Relaxed structures: CuSn with Au on 2 of 10 Cu sites and Zn on 5 of 10 Sn sites

The cell and atoms relaxed within their starting symmetry. The learned potential PET-MAD chose the sites of any additives.

The crystal (Au2Cu8Sn5Zn5), relaxed in r2SCAN:
20
Lattice="6.2204 0.0325 0.6307 0.0704 7.6282 -0.0773 0.6488 -3.8413 7.2174" pbc="T T T"
Cu 3.121 3.929 0.431
Zn 1.055 5.455 0.921
Zn 4.446 6.043 1.008
Cu 2.34 -0.076 1.361
Cu 5.334 3.823 1.725
Sn 3.159 2.309 2.435
Sn 6.273 1.481 2.729
Cu 0.989 3.797 2.847
Cu 4.08 -0.041 3.171
Sn 1.885 -1.469 3.679
Sn 4.978 5.235 4.02
Cu 2.703 3.816 4.737
Cu 5.882 -0.006 4.898
Zn 0.598 2.243 4.88
Sn 3.794 1.522 5.486
Au 1.502 -0.016 6.129
Cu 4.759 3.826 6.308
Zn 2.896 -2.136 6.767
Zn 5.623 -1.558 6.939
Au 0.905 3.816 6.882
